Relaxed structures from a DFT study of the reaction Mg-O + H2O → Mg-OH + H-O of one molecule with one Mg-O bond in amorphous MgSiO3

They can include metastable forms, forms that only their symmetry keeps from distorting, and reference structures, such as a clean host or a free molecule. Many lattices were held, and may come from another functional. Learned potentials proposed many of the starting structures, and made any amorphous part.

A cell of the film with the gas or its products, at a minimum along the reaction's path (2 H, 22 Mg, 67 O and 22 Si atoms), relaxed in r2SCAN+rVV10:
113
Lattice="10.9945 -0.0301 -0.0708 -0.03 10.5955 -0.1813 -0.0711 -0.1812 11.2351" pbc="T T T"
O 2.621 8.133 0.045
Mg 2.593 1.536 0.096
Si 0.965 4.43 0.124
O 3.863 10.577 0.124
O 3.958 3.271 0.242
Mg 6.739 1.42 0.551
Si 9.374 3.332 0.591
H 2.007 6.445 0.626
O 8.31 4.478 0.95
Si 3.348 9.314 0.977
O 10.337 9.489 1.003
O 10.857 3.887 1.131
O 1.875 5.607 1.164
O 8.934 1.888 1.258
O 8.769 7.009 1.441
O 6.859 10.321 1.418
Mg 4.684 6.402 1.619
O 4.688 8.598 1.683
Si 4.269 3.103 1.824
O 6.445 5.742 1.824
Si 8.039 5.755 2.034
Mg 8.603 8.845 2.019
O 2.942 2.158 2.139
O 5.703 2.356 2.09
O 2.352 9.845 2.145
Si 5.913 9.514 2.424
O 4.22 4.529 2.534
Mg 0.437 10.116 2.614
Si 9.417 1.401 2.849
O 0.038 1.49 2.89
Si 1.764 6.025 2.888
O 0.531 7.078 2.927
O 9.028 10.49 3.134
O 3.14 6.826 3.241
Mg 3.386 0.607 3.334
O 6.86 8.547 3.271
Mg 1.377 2.783 3.373
Mg 5.949 4.685 3.497
O 8.117 5.268 3.621
O 5.228 -0.001 3.656
O 8.545 2.437 3.71
O 1.467 4.694 3.68
Mg 6.655 1.619 3.785
O 9.155 7.878 4.025
Si 10.723 7.603 4.188
O 0.383 9.187 4.437
O 5.421 6.308 4.47
O 2.371 1.665 4.598
Mg 7.292 7.041 4.606
O 5.974 3.183 4.792
Si 3.953 6.906 4.788
Mg 8.948 3.901 4.944
Mg 8.394 9.618 4.901
O 4.017 8.416 5.341
Mg 5.419 9.92 5.439
O 0.017 6.633 5.49
O 7.264 0.647 5.563
O -0.001 3.443 5.589
Mg 1.226 5.079 5.706
O 3.061 5.978 5.788
O 10.679 0.78 5.928
O 6.946 8.569 5.943
Si 0.104 9.819 6.019
Si 3.005 1.699 6.056
O 3.927 0.442 6.266
Si 5.444 3.258 6.297
O 3.81 3.128 6.354
O 7.983 6.005 6.401
O 9.736 9.039 6.378
O 8.411 2.991 6.642
Si 0.164 2.224 6.652
Mg 9.627 7.104 6.806
Si 7.562 1.62 6.852
O 5.651 4.743 6.929
O 1.376 9.595 6.885
Mg 3.25 9.333 6.997
O 1.769 1.934 7.103
O 6.063 2.146 7.29
Mg 3.677 5.196 7.471
Si 6.482 8.479 7.499
Si 6.89 5.651 7.556
O 5.295 9.541 7.668
O 1.688 4.66 7.79
O 5.98 6.976 7.894
O 10.324 5.754 8.022
O 8.216 0.785 8.08
O 10.654 2.546 8.067
Mg 9.174 3.933 8.408
O 7.747 8.808 8.497
Mg 2.336 2.974 8.715
Si 0.805 5.693 8.697
O 1.895 6.915 8.815
O 7.521 5 8.883
O 3.044 9.232 9.005
O 4.021 4.105 9.066
Si 7.923 10.314 9.107
Mg 4.648 10.38 9.433
O 3.807 1.613 9.479
Mg 10.552 1.555 9.696
Si 1.989 8.285 9.709
O 0.42 8.67 9.929
O 9.386 10.386 9.893
Si 4.637 2.94 10.018
O 6.665 0.124 10.144
O 9.374 2.993 10.246
H 4.364 5.718 10.238
O 0.511 5.348 10.277
O 6.183 2.901 10.455
O 1.49 3.002 10.565
Mg 6.679 4.844 10.77
Si 10.687 9.777 10.775
O 0.706 0.513 10.974
O 4.987 5.896 10.952

A cell of the film after the reaction (2 H, 22 Mg, 67 O and 22 Si atoms), relaxed in r2SCAN+rVV10:
113
Lattice="10.9945 -0.0301 -0.0708 -0.03 10.5955 -0.1813 -0.0711 -0.1812 11.2351" pbc="T T T"
O 2.662 8.139 0.028
Mg 2.627 1.556 0.125
Si 0.996 4.45 0.113
O 3.984 3.258 0.231
O 3.934 0.003 0.307
Mg 6.785 1.47 0.544
Si 9.402 3.37 0.554
H 2.023 6.472 0.593
O 8.342 4.532 0.877
Si 3.379 9.326 0.956
O 10.378 9.523 1.004
O 10.868 3.938 1.103
O 1.916 5.629 1.128
O 8.952 1.942 1.252
O 8.775 7.083 1.376
O 6.891 10.362 1.402
Mg 4.674 6.437 1.519
O 6.447 5.786 1.662
O 4.726 8.617 1.657
Si 4.276 3.134 1.823
Si 8.035 5.821 1.928
Mg 8.636 8.907 1.996
O 5.736 2.429 2.116
O 2.379 9.849 2.119
O 2.972 2.193 2.175
Si 5.942 9.545 2.397
O 4.237 4.587 2.478
Mg 0.48 10.161 2.611
Si 9.448 1.457 2.845
O 0.067 1.525 2.885
Si 1.804 6.04 2.853
O 0.556 7.079 2.869
O 3.164 6.865 3.219
O 9.072 -0.049 3.31
Mg 3.419 0.614 3.28
O 6.885 8.587 3.257
Mg 5.972 4.731 3.379
O 8.047 5.346 3.517
O 5.264 0.032 3.632
Mg 1.315 2.791 3.63
O 8.575 2.495 3.701
O 1.535 4.716 3.65
Mg 6.706 1.637 3.766
O 9.189 7.892 3.988
Si 10.759 7.599 4.134
O 5.458 6.315 4.414
O 0.423 9.177 4.405
Mg 7.309 7.08 4.543
O 2.408 1.518 4.626
O 6.219 3.318 4.806
Si 3.996 6.915 4.752
Mg 8.498 4.005 4.945
Mg 8.479 9.639 4.899
O 4.098 8.416 5.321
O 0.055 6.616 5.426
Mg 5.499 9.897 5.398
O 7.319 0.657 5.549
O 0.332 3.32 5.522
Mg 1.29 5.082 5.672
O 3.118 5.989 5.768
O 7.038 8.566 5.943
O 10.777 0.73 5.97
Si 0.185 9.764 6.011
Si 3.109 1.633 6.051
O 3.9 3.097 6.191
O 4.065 0.416 6.299
Si 5.516 3.291 6.258
O 8.018 5.887 6.307
O 9.806 8.998 6.363
Si 0.326 2.17 6.649
O 8.505 2.979 6.64
Mg 9.671 7.055 6.728
Si 7.627 1.625 6.843
O 1.465 9.492 6.848
O 5.659 4.761 6.936
Mg 3.345 9.313 6.995
O 1.915 1.849 7.151
O 6.131 2.182 7.255
Mg 3.707 5.221 7.467
Si 6.946 5.627 7.525
Si 6.574 8.489 7.504
O 5.367 9.516 7.691
O 1.747 4.666 7.771
O 6.101 6.976 7.873
O 10.783 2.552 8.043
O 10.375 5.743 7.974
O 8.27 0.79 8.069
Mg 9.253 3.917 8.376
O 7.826 8.827 8.509
Mg 2.357 2.97 8.724
Si 0.852 5.698 8.667
O 7.586 4.981 8.846
O 1.935 6.927 8.793
O 4.046 4.08 9.034
O 3.097 9.239 9.002
Si 7.984 10.337 9.113
Mg 4.702 10.384 9.434
O 3.856 1.601 9.473
Mg 10.641 1.58 9.696
Si 2.03 8.296 9.689
O 0.463 8.682 9.926
Si 4.668 2.931 10.006
O 9.477 -0.176 10.075
O 6.724 0.155 10.143
O 9.422 2.99 10.213
O 0.551 5.351 10.243
H 4.319 5.673 10.164
O 6.213 2.926 10.448
O 1.516 3.007 10.567
Mg 6.672 4.883 10.728
O 4.952 5.919 10.849
Si 10.739 9.794 10.774
O 0.77 0.518 10.974

A cell of the film after the reaction (2 H, 22 Mg, 67 O and 22 Si atoms), relaxed in r2SCAN+rVV10:
113
Lattice="11.1061 0.2487 0.2754 0.2443 10.8023 -0.1162 0.2695 -0.1148 10.902" pbc="T T T"
Si 5.004 7.445 0.269
O 7.8 10.589 0.268
O 4.851 3.007 0.506
O 5.814 6.086 0.508
O 10.331 6.761 0.539
O 5.822 8.798 0.483
Si 3.808 1.757 0.683
O 1.73 6.471 0.744
Mg 8.641 8.613 0.671
O 4.655 0.418 0.785
O 9.345 1.632 0.845
O 9.422 4.224 0.966
Mg 7.753 2.9 1.331
Mg 3.849 9.661 1.316
O 8.158 6.555 1.445
O 3.843 7.605 1.419
Si 9.563 5.725 1.523
Mg 6.5 10.696 1.742
Si 6.688 5.949 1.872
Si 2.793 6.44 1.945
O 3.172 2.192 2.13
Mg 10.396 2.589 2.12
O 3.534 5.063 2.234
O 6.72 4.423 2.303
Mg 4.83 3.639 2.458
O 2.606 10.519 2.469
O 6.673 1.705 2.586
O 7.789 9.245 2.601
O 10.131 5.636 3.015
O 6.225 7.047 2.959
Si 2.215 1.228 3.124
O 0.701 1.845 3.104
O 5.223 9.593 3.101
O 2.194 6.848 3.364
Si 6.499 8.616 3.385
O 9.035 2.399 3.593
Si 7.549 1.866 3.921
Mg 3.141 5.17 4.269
O 10.017 7.984 4.274
Mg 3.522 9.979 4.321
O 4.557 3.775 4.384
Si 9.795 6.401 4.439
Mg 0.963 7.769 4.463
O 2.933 1.171 4.58
H 4.489 7.226 4.622
Mg 8.856 9.502 4.617
O 7.558 0.495 4.822
O 4.712 6.312 4.865
O 6.945 8.483 4.941
O 1.669 9.557 4.922
Mg 10.516 1.916 4.964
O 6.904 2.902 5.016
O 8.479 5.755 5.087
O 10.335 10.76 5.151
O 1.89 3.942 5.322
O 11.155 6.095 5.307
Mg 6.717 6.522 5.473
Si 5.527 3.603 5.616
Si 0.45 4.469 5.782
O 4.258 8.854 5.814
Si 0.549 10.269 5.822
O 10.337 3.684 5.904
Mg 2.444 2.185 6.134
Mg 8.353 3.957 6.143
O 1.925 7.249 6.134
H 4.413 6.298 6.197
O 0.627 1.057 6.346
O 6.293 4.769 6.444
Si 7.608 0.651 6.506
O 4.628 2.722 6.696
Si 3.264 7.914 6.697
Mg 6.173 9.124 6.739
O 5.948 0.558 6.809
O 8.189 9.952 6.855
O 8.463 1.932 6.953
O 4.161 6.601 7.186
O 0.598 4.988 7.362
Mg 0.467 7.199 7.427
O 6.921 7.29 7.424
O 11.31 9.631 7.43
O 9.646 7.492 7.592
Si 4.942 1.466 7.7
O 3.415 0.896 7.896
O 2.929 8.739 8.063
Mg 10.445 1.508 8.24
O 1.922 2.841 8.229
Mg 5.683 5.852 8.186
Mg 9.513 9.437 8.187
Si 8.284 7.093 8.36
Si 0.726 3.913 8.586
O 5.388 9.573 8.613
O 8.224 5.574 8.876
Si 2.284 1.399 9.007
O 10.479 3.324 8.998
O 0.988 0.509 9.14
O 5.649 1.763 9.106
O 5.272 4.352 9.194
Si 4.066 8.852 9.216
O 9.251 0.386 9.255
O 1.006 7.406 9.322
O 8.237 8.294 9.528
O 4.634 7.321 9.673
Mg 1.233 9.408 9.672
Mg 8.967 4.133 9.869
O 1.082 4.763 9.892
Mg 6.837 9.722 9.882
Si 5.917 3.171 9.967
O 2.955 1.727 10.431
O 7.456 3.133 10.414
Si 0.966 6.29 10.448
O 3.196 9.449 10.427
Si 9.328 0.2 10.867
O 10.542 9.7 11.014

A cell of the film with the gas or its products, at a minimum along the reaction's path (2 H, 22 Mg, 67 O and 22 Si atoms), relaxed in r2SCAN+rVV10:
113
Lattice="10.9693 -0.3859 0.3161 -0.3975 10.651 0.1756 0.3223 0.1796 11.1944" pbc="T T T"
Mg 7.594 1.557 0.264
O 9.349 5.809 0.59
O 1.762 10.175 0.552
Mg 5.116 6.989 0.71
Mg 0.736 8.587 0.726
O 1.255 6.722 0.791
O 1 1.997 0.908
O 9.347 0.851 1.053
O 7.959 3.569 1.133
O 3.839 8.55 1.146
Si 1.643 3.507 1.335
O 6.704 8.517 1.416
Mg 4.469 2.051 1.559
O 6.331 1.48 1.777
Mg 8.584 9.672 1.983
O 3.055 3.395 2.114
O 10.137 8.586 2.055
Mg 1.764 0.369 2.193
Mg 10.466 5.418 2.292
O 0.61 4.197 2.38
O 4.68 6.461 2.632
O 3.577 0.722 2.793
Si 7.745 3.761 2.783
Mg 3.105 7.903 2.947
O 1.362 9.003 2.932
O 6.262 4.404 3
Si 6.896 0.982 3.188
Si -0.188 8.604 3.238
O 8.857 4.744 3.326
Mg 6.144 8.599 3.289
O 7.298 10.242 3.361
O 0.468 1.34 3.55
O 7.855 2.3 3.604
Mg 3.25 4.727 3.704
Si 5.719 5.812 3.704
O 10.375 6.692 3.8
O 4.38 9.118 3.907
Si 4.334 -0.004 4.02
Mg 0.666 3.206 4.087
O 2.337 6.424 4.126
O 6.876 6.894 4.063
O 5.71 0.874 4.298
O 9.875 9.276 4.404
Mg 8.67 6.282 4.66
Si 10.635 0.04 4.913
O 2.447 3.423 4.946
O 4.842 5.292 4.98
H 6.19 4.147 5.321
O 3.406 -0.01 5.352
O 7.155 4.143 5.541
Si 1.671 6.833 5.527
O 0.8 8.141 5.518
O 9.262 0.512 5.627
Mg 8.327 2.266 5.577
O 10.096 3.178 5.602
O 0.302 10.69 5.984
O 0.697 5.522 6.091
O 4.677 2.611 6.339
Si 2.215 0.229 6.386
Si 3.087 3.032 6.388
H 7.203 4.508 6.444
O 8.881 7.823 6.381
Si 10.305 4.313 6.683
O 9.009 5.323 6.703
O 2.684 6.845 6.828
O 2.25 1.742 6.932
Mg 4.453 5.697 6.949
Mg 8.354 9.632 6.911
O 7.174 2.026 7.111
Mg 0.021 8.889 7.084
O 3.053 4.262 7.421
Si 5.779 2.744 7.539
Si 8.892 6.745 7.578
O 1.804 9.782 7.766
Mg 1.62 5.37 7.902
O 4.963 7.383 8.02
O 6.758 9.501 7.993
O 5.759 4.289 8.091
O 10.553 3.713 8.2
Mg 3.114 8.186 8.317
O 10.25 6.831 8.435
O 7.501 6.891 8.381
O 9.666 9.631 8.457
Si 6.322 8.039 8.567
Mg 7.245 0.739 8.689
O 5.451 1.681 8.786
O 8.609 2.018 9.497
Si 9.626 3.241 9.499
O 1.763 6.483 9.459
O 2.941 1.802 9.609
Mg 1.802 10.684 9.636
O 3.425 9.389 9.831
O 8.783 4.585 9.858
O 0.301 8.944 10.046
Si 10.064 9.592 10.004
Si 4.431 1.887 10.078
Mg 5.467 4.849 10.08
O 6.274 8.223 10.213
O 11.225 0.354 10.293
Mg 10.827 6.636 10.287
O 7.24 0.104 10.56
O 10.727 2.937 10.664
O 4.084 6.171 10.791
O 5.016 3.151 10.91
Si 2.476 6.062 10.893
O 8.817 9.156 10.941
O 2.09 4.498 11.144
Si 7.176 9.255 11.113
O 4.758 0.698 11.205
O 6.866 5.736 11.262
Si 10.974 1.527 11.442
Si 8.353 5.142 11.35
Si 3.616 9.873 11.365

A cell of the film with the gas or its products, at a minimum along the reaction's path (2 H, 22 Mg, 67 O and 22 Si atoms), relaxed in r2SCAN+rVV10:
113
Lattice="10.9693 -0.3859 0.3161 -0.3975 10.651 0.1756 0.3223 0.1796 11.1944" pbc="T T T"
Mg 5.042 6.938 0.57
O 1.789 10.006 0.571
O 9.348 5.891 0.754
Mg 0.616 8.483 0.804
O 0.945 1.889 0.932
O 9.269 0.795 1.036
O 1.432 6.701 0.952
O 8.042 3.553 1.151
O 3.956 8.504 1.165
Si 1.62 3.387 1.33
O 6.82 8.709 1.405
Mg 4.44 1.901 1.557
O 6.353 1.426 1.795
O 3.046 3.255 2.066
Mg 8.577 9.697 2.132
Mg 1.613 0.185 2.179
O 10.291 8.909 2.294
O 0.673 4.166 2.424
Mg 10.405 5.359 2.436
O 4.441 6.216 2.413
O 3.467 0.612 2.773
Si 7.736 3.686 2.792
O 6.231 4.284 2.88
Mg 3.046 7.839 2.867
O 1.395 8.918 3.085
Si 6.853 0.953 3.241
Mg 6.069 8.665 3.194
Si 5.617 5.709 3.399
O 8.791 4.643 3.466
Mg 3.026 4.761 3.457
Si -0.156 8.58 3.546
O 7.275 10.232 3.517
O 0.402 1.319 3.553
O 7.802 2.269 3.685
O 10.11 6.746 3.742
O 6.679 6.87 3.69
O 4.318 9.058 3.91
Si 4.256 -0.061 4.005
Mg 0.705 3.143 4.104
O 2.31 6.459 4.174
O 5.604 0.863 4.264
O 4.663 5.121 4.658
Mg 8.328 6.259 4.694
O 9.828 9.273 4.665
O 2.47 3.472 4.876
Si 10.671 0.071 5.019
H 5.168 4.364 5.033
O 0.516 8.112 5.312
O 3.46 0.015 5.419
Si 1.55 6.899 5.504
Mg 8.482 2.223 5.575
O 10.2 3.152 5.637
O 0.836 0.153 5.842
O 9.325 0.528 5.79
O 6.76 5.29 5.879
O 0.732 5.537 6.123
O 4.787 2.832 6.274
Si 3.178 3.239 6.31
O 8.609 7.588 6.269
Si 2.311 0.419 6.455
H 7.315 4.806 6.501
Si 10.394 4.251 6.763
Mg 8.449 9.46 6.785
O 2.404 1.947 6.947
O 9.047 5.132 6.904
O 2.349 7.265 6.887
O 7.246 2.216 7.02
Mg 5.091 5.631 6.991
Mg 0.29 8.858 7.141
O 3.241 4.574 7.218
Si 5.839 2.805 7.543
Si 8.876 6.655 7.547
O 1.907 9.957 7.82
Mg 1.793 5.586 7.88
O 5.078 7.45 7.906
O 6.896 9.503 7.976
Mg 3.334 8.439 8.126
O 10.689 3.619 8.248
O 5.791 4.236 8.305
O 10.285 6.881 8.307
O 9.805 9.57 8.35
O 7.59 6.887 8.52
Mg 7.39 0.792 8.576
Si 6.426 8.057 8.569
O 5.498 1.61 8.675
O 8.549 2.206 9.491
Si 9.714 3.288 9.537
O 3.021 1.712 9.639
O 1.574 6.343 9.592
Mg 1.812 10.615 9.742
O 3.476 9.306 9.83
Si 10.094 9.497 9.923
Si 4.534 1.762 10.043
O 9.068 4.742 9.951
O 0.303 8.846 10.05
Mg 5.456 4.735 10.197
Mg 10.668 6.535 10.2
O 6.253 8.259 10.216
O 11.205 0.267 10.297
O 7.342 0.14 10.433
O 10.74 2.851 10.713
O 4.046 6.078 10.697
O 8.811 9.009 10.756
O 5.146 2.985 10.921
Si 2.434 5.998 10.939
Si 7.229 9.3 11.058
O 4.823 0.571 11.181
O 2.074 4.422 11.182
O 6.901 5.692 11.285
Mg 7.875 1.751 11.426
Si 8.418 5.172 11.426
Si 3.651 9.764 11.367
Si 10.925 1.426 11.454

A cell of the film after the gas was taken out (22 Mg, 66 O and 22 Si atoms), relaxed in r2SCAN+rVV10:
110
Lattice="10.9693 -0.3859 0.3161 -0.3975 10.651 0.1756 0.3223 0.1796 11.1944" pbc="T T T"
Mg 7.577 1.564 0.262
O 1.782 10.167 0.516
O 9.338 5.83 0.646
Mg 5.116 6.99 0.723
Mg 0.754 8.57 0.672
O 1.268 6.709 0.814
O 1.002 1.975 0.891
O 9.336 0.862 1.025
O 3.852 8.55 1.132
O 7.967 3.604 1.225
Si 1.638 3.488 1.339
O 6.725 8.563 1.413
Mg 4.466 2.044 1.556
O 6.34 1.5 1.798
O 10.202 8.707 2.021
Mg 8.578 9.697 1.982
O 3.047 3.387 2.126
Mg 1.757 0.349 2.155
Mg 10.465 5.382 2.312
O 0.575 4.15 2.372
O 4.729 6.482 2.662
O 3.569 0.714 2.774
Si 7.741 3.782 2.874
Mg 3.117 7.883 2.941
O 1.4 9.011 2.933
O 6.268 4.409 3.131
Si 6.881 0.99 3.215
Si -0.156 8.631 3.19
Mg 6.143 8.596 3.284
O 7.301 10.26 3.38
O 0.452 1.308 3.548
O 8.849 4.741 3.47
O 7.829 2.31 3.684
Mg 3.291 4.715 3.747
O 10.381 6.725 3.713
Si 5.725 5.836 3.793
O 4.377 9.114 3.892
Si 4.318 -0.014 4.005
Mg 0.69 3.173 4.086
O 2.324 6.401 4.114
O 6.898 6.919 4.106
O 5.686 0.865 4.306
O 9.872 9.235 4.399
Mg 8.719 6.411 4.672
Si 10.648 -0.011 4.915
O 2.449 3.406 4.949
O 4.821 5.376 5.044
O 3.397 -0.027 5.34
Si 1.649 6.814 5.511
O 0.776 8.12 5.495
Mg 8.437 2.14 5.581
O 10.12 3.118 5.605
O 9.274 0.421 5.657
O 0.309 10.654 5.984
O 0.64 5.518 6.053
O 8.869 7.756 6.349
Si 2.217 0.213 6.381
O 4.667 2.652 6.354
Si 3.074 3.033 6.403
O 8.905 5.252 6.627
Si 10.252 4.299 6.651
O 2.635 6.837 6.834
O 2.246 1.724 6.929
Mg 8.369 9.548 6.924
O 7.214 2.278 7.025
Mg 4.454 5.692 6.978
Mg 0.038 8.829 7.097
O 2.995 4.262 7.428
Si 5.79 2.88 7.514
Si 8.839 6.668 7.542
O 1.808 9.768 7.764
Mg 1.565 5.376 7.887
O 4.946 7.424 8.007
O 6.759 9.527 7.986
O 5.679 4.377 8.138
O 10.507 3.741 8.185
Mg 3.111 8.194 8.294
O 10.209 6.739 8.395
O 7.481 6.91 8.373
O 9.682 9.584 8.442
Mg 7.264 0.792 8.643
Si 6.305 8.062 8.563
O 5.527 1.754 8.748
O 8.59 2.048 9.479
Si 9.617 3.259 9.498
O 1.718 6.45 9.475
O 3.007 1.815 9.573
Mg 1.839 10.714 9.614
O 3.446 9.391 9.806
O 8.796 4.597 9.925
O 0.27 0.713 9.964
O 0.291 8.891 10.015
Si 10.076 9.563 9.99
Si 4.496 1.896 10.05
Mg 5.453 4.866 10.106
O 6.274 8.235 10.212
Mg 10.773 6.592 10.269
O 7.262 0.119 10.522
O 10.739 2.917 10.632
O 4.07 6.175 10.797
O 5.064 3.143 10.921
Si 2.46 6.049 10.898
O 8.821 9.147 10.921
Si 7.184 9.273 11.097
O 4.794 0.691 11.173
O 2.09 4.481 11.152
O 6.858 5.741 11.303
Si 3.64 9.869 11.34
Si 10.976 1.512 11.42
Si 8.345 5.153 11.414
